Hexagonal Hf2Mn3Ga from first principles

The starting structure is a guess, made by putting other elements into a structure that a learned potential had relaxed, and scaling its cell.

We optimised the atoms and lattice with plane-wave r2SCAN in our DFT code, keeping the symmetry. We then ran the hybrid HSE06 (our DFT code) on the result. For comparison we relaxed it with PBEsol (our DFT code) and the machine-learned potential SevenNet-l3i5.

Computing times, on virtual CPUs of a shared AMD EPYC server
Method | k-points | One run
r2SCAN (our DFT code) | 8×8×4 | 68 s on 1 CPU
r2SCAN (VASP) | 8×8×4 | not given
PBEsol (our DFT code) | 8×8×4 | 52 s on 1 CPU
r2SCAN+rVV10 (our DFT code) | 8×8×4 | 47 s on 1 CPU
HSE06 (our DFT code) | 8×8×4 | 49 s on 12 CPUs
HSEsol (our DFT code) | 8×8×4 | 41 s on 12 CPUs
SevenNet-l3i5 | n/a | under 1 s on 1 CPU
PBEsol+DMFT (w2dynamics) | 8×8×4 | not given
One run is the wall time to compute the 12-atom cell from scratch, at fixed geometry with those k-points, plus any analysis of its bands, orbitals and charges, which differs between methods. DMFT's k-points and times are for primitive cells, which can have fewer atoms, and one run covers its bands and all the iterations of its loop.

The properties listed below are for a state with no moment on Mn. The formation energy's elemental references include antiferromagnetic fcc Mn. HSE06 tends to make a metal's bands too wide and its moments too large, so a GGA is often nearer to measurement. The density of states is a broadened average over interpolated bands, and can be 20% or more from the value at the Fermi level itself.

The crystal is hexagonal, P63/mmc (No. 194), with a = 4.925 Å, c = 8.182 Å. Its sites are Mn 6h (0.3557, 0.1779, 1/4); Ga 2a (0, 0, 0); Hf 4f (1/3, 2/3, 0.069).

At 0 K, PBEsol finds no imaginary vibration at the zone centre, though SevenNet-l3i5 finds it unstable, with imaginary vibration in a supercell of 48 atoms (down to 49i cm⁻¹).

Property | r2SCAN | HSE06 | PBEsol | SevenNet-l3i5
Formation energy (eV/atom) | −0.153 | n/a | −0.379 | −0.334
Volume per atom (Å³) | 14.32 | n/a | 14.06 | 14.71
Bulk modulus (GPa) | n/a | n/a | 196 | 158
Density of states within 0.4 eV of E_F (states/eV per atom) | 0.83 | 0.52 | 1.00 | n/a
Shear modulus (GPa) | n/a | n/a | 91 | 30
Debye temperature from elasticity (K) | n/a | n/a | 386 | 227
Highest phonon at Γ (cm⁻¹) | n/a | n/a | 327 | 265

It has no band gap in r2SCAN, and the states at the Fermi level are mainly Mn d. It has none in HSE06 or HSEsol either. Dynamical mean-field theory (PBEsol+DMFT in w2dynamics; U = 6 eV and J = 0.76 eV on Mn d) describes the paramagnet at 600 K. Such results depend on U and J. The paramagnet is a Fermi liquid. It has a mass enhancement of 1.6 and no large unscreened d moment.